Relaxed structures: R-3m NaErS2(10-14) on R-3m NaYS2(10-14)

1 cell of NaErS2(10-14) on 1 of NaYS2(10-14), with [1-210] along [1-210]; the film is strained by +1.1% and +0.5% in the plane and +0.0% along its normal. The learned potential PET-MAD placed the film on the substrate, for up to three pairs of terminations. DFT then relaxed up to 6 Å on each side of the interface, with the rest of the substrate held and the rest of the film rigid, and the same atoms of each slab alone.

The interface (7 Er, 14 Na, 28 S and 7 Y atoms), relaxed in r2SCAN+rVV10:
56
Lattice="3.9587 0 0 0 7.9919 0 0 0 50.4" pbc="T T F"
S 1.982 6.346 6.804
Na 0.003 4.247 6.925
S 1.98 2.053 7.002
Y 0.002 0.126 7.088
S 0 0.292 9.728
Y 1.979 2.21 9.733
Na 1.978 6.169 9.721
S 3.958 4.085 9.823
S 1.979 2.248 12.494
Na 0 0.148 12.564
Y 0 4.144 12.564
S 1.979 6.041 12.635
S 0 4.208 15.306
S 0 0.01 15.447
Na 1.979 2.109 15.376
Y 1.979 6.105 15.376
S 1.979 6.169 18.118
Y 0 0.074 18.189
Na 0 4.07 18.189
S 1.979 1.971 18.259
S 3.958 0.146 20.931
Y 1.979 2.04 21.004
Na 1.977 6.036 21.008
S 3.958 3.935 21.079
S 1.978 2.107 23.746
Na 3.957 0.003 23.822
Y 3.958 4.004 23.823
S 1.977 5.897 23.908
Na 1.976 1.952 26.624
S 3.956 4.085 26.558
Er 1.976 5.954 26.624
S 3.956 7.82 26.7
S 1.976 6.018 29.328
Na 3.955 3.895 29.416
Er 3.955 7.881 29.412
S 1.976 1.764 29.499
S 3.955 7.899 32.112
Er 1.975 1.829 32.203
Na 1.975 5.824 32.204
S 3.954 3.752 32.296
S 1.976 1.842 34.902
Er 3.955 3.764 34.992
Na 3.954 7.759 34.994
S 1.974 5.686 35.086
S 3.955 3.777 37.692
Na 1.975 1.702 37.783
Er 1.975 5.699 37.782
S 3.954 7.622 37.876
S 1.976 5.752 40.528
S 1.975 1.556 40.63
Na 3.954 3.667 40.629
Er 3.955 7.628 40.628
Er 1.976 1.726 43.268
Na 1.979 5.587 43.431
S 3.957 7.788 43.36
S 3.957 3.496 43.55

The strained slab of R-3m NaErS2(10-14) alone (7 Er, 7 Na and 14 S atoms), relaxed in r2SCAN+rVV10:
28
Lattice="3.9587 0 0 0 7.9919 0 0 0 30.24" pbc="T T F"
S 3.952 4.152 6.628
Na 1.972 2.029 6.718
S 3.952 7.794 6.815
Er 1.972 5.896 6.92
Na 3.951 3.917 9.507
S 1.972 6.056 9.513
Er 3.952 7.951 9.521
S 1.972 1.809 9.62
S 3.952 7.948 12.238
Er 1.972 1.877 12.328
Na 1.972 5.873 12.33
S 3.95 3.8 12.422
S 1.973 1.891 15.027
Er 3.951 3.812 15.118
Na 3.951 7.808 15.119
S 1.971 5.735 15.212
S 3.952 3.826 17.817
Na 1.972 1.751 17.909
Er 1.972 5.747 17.908
S 3.95 7.67 18.001
S 1.972 5.8 20.654
S 1.971 1.605 20.756
Na 3.951 3.716 20.755
Er 3.952 7.677 20.754
Er 1.972 1.774 23.394
S 3.954 7.837 23.486
Na 1.976 5.635 23.557
S 3.954 3.545 23.676
